Relaxed crystal structures

Bi2Sn2O7 (Cc), relaxed in r2SCAN:
{"group": "Cc", "cell": {"a": 13.2, "b": 7.563, "c": 15.127, "beta": 125.06}, "sites": [["Bi", "4a", 0.029, -0.0042, 0], ["Bi", "4a", 0.7375, 0.7659, 0.7663], ["Bi", "4a", 0.7778, 0.2761, 0.7639], ["Bi", "4a", 0.9822, -0.0424, 0.7296], ["Sn", "4a", -0.0027, 0.499, 0.7458], ["Sn", "4a", 0.7497, 0.2455, 0.5023], ["Sn", "4a", 0.7446, 0.7507, 0.4923], ["Sn", "4a", -0.002, 0.4973, 0.499], ["O", "4a", 0.8981, -0.0045, 0.8201], ["O", "4a", 0.1478, 0.0053, 0.699], ["O", "4a", 0.8638, 0.6929, 0.4501], ["O", "4a", 0.8693, 0.3004, 0.6645], ["O", "4a", 0.8641, 0.3024, 0.4532], ["O", "4a", 0.8794, 0.705, 0.6564], ["O", "4a", 0.6746, 0.4973, 0.4694], ["O", "4a", 0.071, 0.4762, 0.659], ["O", "4a", 0.1328, 0.6877, 0.3386], ["O", "4a", 0.1134, 0.2889, 0.5247], ["O", "4a", 0.1138, 0.2905, 0.3296], ["O", "4a", 0.1157, 0.7063, 0.5309], ["O", "4a", 0.9227, 0.5117, 0.3343], ["O", "4a", 0.3208, 0.4964, 0.5433]]}

Bi2Sb4O13 (C2/c), relaxed in r2SCAN:
{"group": "C2/c", "cell": {"a": 36.777, "b": 4.921, "c": 5.469, "beta": 105}, "sites": [["Bi", "8f", 0.1249, 0.2431, 0.0214], ["Sb", "8f", 0.0485, 0.2489, 0.3002], ["Sb", "8f", 0.2113, 0.2544, 0.7737], ["O", "4e", 0, 0.4161, 0.25], ["O", "8f", 0.0392, 0.0776, 0.9685], ["O", "8f", 0.0719, 0.4463, 0.6326], ["O", "8f", 0.1034, 0.123, 0.3483], ["O", "8f", 0.1656, 0.0763, 0.7612], ["O", "8f", 0.1951, 0.4408, 0.4543], ["O", "8f", 0.2359, 0.0709, 0.1211]]}

BiInO3 (Pnma), relaxed in r2SCAN:
{"group": "Pnma", "cell": {"a": 6.038, "b": 8.126, "c": 5.6}, "sites": [["Bi", "4c", 0.0409, 0.25, 0.4881], ["In", "4a", 0, 0, 0], ["O", "4c", 0.4548, 0.25, 0.6327], ["O", "8d", 0.1842, 0.5576, 0.6701]]}

BiSbO4 (Pnna), relaxed in r2SCAN:
{"group": "Pnna", "cell": {"a": 5.6, "b": 11.794, "c": 4.891}, "sites": [["Bi", "4c", 0.25, 0, 0.2345], ["Sb", "4d", 0.6213, 0.25, 0.25], ["O", "8e", 0.0876, 0.0971, 0.9109], ["O", "8e", 0.1338, 0.689, 0.0016]]}
